Relaxed structures: Fm-3m CaS(100) on Pnma Sb2S3(101)

4 cells of CaS(100) on 1 of Sb2S3(101), with [011] along [010]; the film is strained by −0.3% and −4.5% in the plane and +1.0% along its normal. The learned potential PET-MAD placed the film on the substrate, for up to three pairs of terminations. DFT then relaxed up to 6 Å on each side of the interface, with the rest of the substrate held and the rest of the film rigid, and the same atoms of each slab alone.

The interface (28 Ca, 64 S and 24 Sb atoms), relaxed in r2SCAN+rVV10:
116
Lattice="3.8389 0 0 0 16.0262 0 0 0 57.6" pbc="T T F"
S 2.878 14.323 6.923
S 0.963 11.507 8.242
Sb 0.959 13.998 8.5
S 0.954 8.05 8.641
Sb 2.872 6.458 8.993
Sb 2.887 10.725 9.934
S 0.957 4.126 10.011
Sb 2.879 2.115 10.494
S 2.88 12.975 10.894
S 0.958 0.448 11.278
S 2.874 6.793 11.454
S 0.963 10.221 12.019
Sb 0.95 5.087 12.273
S 2.881 3.066 12.751
Sb 0.956 12.537 12.853
Sb 0.96 0.814 13.789
S 2.879 15.173 13.928
Sb 2.879 9.296 14.249
S 2.879 11.801 14.575
S 2.879 6.206 14.901
S 0.96 9.19 15.918
S 0.96 3.594 16.245
Sb 0.96 6.1 16.571
S 0.96 0.222 16.891
Sb 2.879 14.581 17.03
Sb 2.879 2.832 17.954
S 0.96 12.333 18.037
Sb 2.879 10.304 18.506
S 2.879 5.137 18.839
S 0.96 8.61 19.302
S 2.879 14.956 19.529
S 0.96 2.402 19.992
Sb 0.96 13.263 20.325
S 2.879 11.233 20.794
Sb 0.96 4.708 20.877
Sb 0.96 8.985 21.801
S 2.879 7.317 21.94
Sb 2.879 1.44 22.26
S 2.879 3.946 22.586
S 2.879 14.377 22.913
S 0.96 1.334 23.93
S 0.96 11.765 24.257
Sb 0.96 14.271 24.583
S 0.96 8.393 24.903
Sb 2.879 6.726 25.042
Sb 2.898 11.003 25.92
S 1.063 4.379 26.173
Sb 3.009 2.299 26.785
S 2.858 13.238 26.967
S 2.965 7.04 27.542
S 1.098 0.676 27.642
S 0.888 10.475 27.853
Sb 1.054 5.345 28.419
S 2.998 3.402 29.014
Sb 0.814 12.647 29.047
Sb 2.809 9.121 29.619
Sb 1.188 1.137 30.254
S 3.101 15.512 30.507
S 2.856 11.607 30.594
S 0.783 7.868 30.745
S 1.411 1.652 33.181
Ca 3.321 15.593 33.443
Ca 3.365 3.708 33.494
S 1.468 5.635 33.45
Ca 3.403 7.697 33.482
Ca 3.365 11.667 33.523
S 1.411 13.668 33.486
S 1.48 9.696 33.574
Ca 1.438 1.639 36.323
S 3.363 3.626 36.285
Ca 1.451 5.671 36.303
S 3.373 7.648 36.337
Ca 1.452 9.674 36.338
Ca 1.438 13.667 36.31
S 3.355 15.704 36.292
S 3.365 11.686 36.368
S 1.445 1.655 39.179
Ca 3.364 3.658 39.179
S 1.445 5.662 39.179
Ca 3.364 7.665 39.179
S 1.445 9.668 39.179
Ca 3.364 11.671 39.179
S 1.445 13.675 39.179
Ca 3.364 15.678 39.179
Ca 1.445 1.655 42.049
S 3.364 3.658 42.049
Ca 1.445 5.662 42.049
S 3.364 7.665 42.049
Ca 1.445 9.668 42.049
S 3.364 11.671 42.049
Ca 1.445 13.675 42.049
S 3.364 15.678 42.049
S 1.445 1.655 44.919
Ca 3.364 3.658 44.919
S 1.445 5.662 44.919
Ca 3.364 7.665 44.919
S 1.445 9.668 44.919
Ca 3.364 11.671 44.919
S 1.445 13.675 44.919
Ca 3.364 15.678 44.919
Ca 1.449 1.656 47.795
S 3.368 3.659 47.763
Ca 1.449 5.662 47.795
S 3.368 7.666 47.763
Ca 1.449 9.669 47.795
S 3.368 11.672 47.763
Ca 1.449 13.676 47.795
S 3.368 15.679 47.763
Ca 3.368 3.657 50.581
Ca 3.368 7.663 50.581
Ca 3.368 11.67 50.581
Ca 3.368 15.676 50.581
S 1.448 1.654 50.667
S 1.448 5.66 50.667
S 1.448 9.667 50.667
S 1.448 13.674 50.667

The strained slab of Fm-3m CaS(100) alone (28 Ca and 28 S atoms), relaxed in r2SCAN+rVV10:
56
Lattice="3.8389 0 0 0 16.0262 0 0 0 30.24" pbc="T T F"
S 1.447 1.669 6.502
S 1.447 5.676 6.502
S 1.447 9.682 6.502
S 1.447 13.689 6.502
Ca 3.366 3.672 6.598
Ca 3.366 7.679 6.597
Ca 3.366 11.685 6.597
Ca 3.366 15.692 6.597
Ca 1.446 1.67 9.377
S 3.365 3.673 9.399
Ca 1.446 5.676 9.377
S 3.365 7.68 9.399
Ca 1.446 9.683 9.377
S 3.365 11.686 9.399
Ca 1.446 13.69 9.377
S 3.365 15.693 9.399
S 1.445 1.671 12.248
Ca 3.365 3.674 12.248
S 1.445 5.678 12.248
Ca 3.365 7.681 12.248
S 1.445 9.684 12.248
Ca 3.365 11.688 12.248
S 1.445 13.691 12.248
Ca 3.365 15.694 12.248
Ca 1.445 1.671 15.118
S 3.365 3.674 15.118
Ca 1.445 5.678 15.118
S 3.365 7.681 15.118
Ca 1.445 9.684 15.118
S 3.365 11.688 15.118
Ca 1.445 13.691 15.118
S 3.365 15.694 15.118
S 1.445 1.671 17.988
Ca 3.365 3.674 17.988
S 1.445 5.678 17.988
Ca 3.365 7.681 17.988
S 1.445 9.684 17.988
Ca 3.365 11.688 17.988
S 1.445 13.691 17.988
Ca 3.365 15.694 17.988
S 3.368 3.675 20.832
S 3.368 7.682 20.832
S 3.368 11.688 20.832
S 3.368 15.695 20.832
Ca 1.45 1.672 20.864
Ca 1.45 5.679 20.864
Ca 1.45 9.685 20.864
Ca 1.45 13.692 20.864
S 1.449 1.67 23.736
Ca 3.369 3.673 23.65
S 1.449 5.676 23.736
Ca 3.369 7.679 23.65
S 1.449 9.683 23.736
Ca 3.369 11.686 23.65
S 1.449 13.69 23.736
Ca 3.369 15.692 23.65
